Relaxed structures: bilayer SiTe2

The layers stand free in vacuum.

One layer alone (SiTe2), relaxed in r2SCAN+rVV10:
3
Lattice="3.7837 0 0 -1.8918 3.2767 0 0 0 25.92" pbc="T T F"
Te 0 2.184 14.734
Si 0 0 16.338
Te 1.892 1.092 17.942
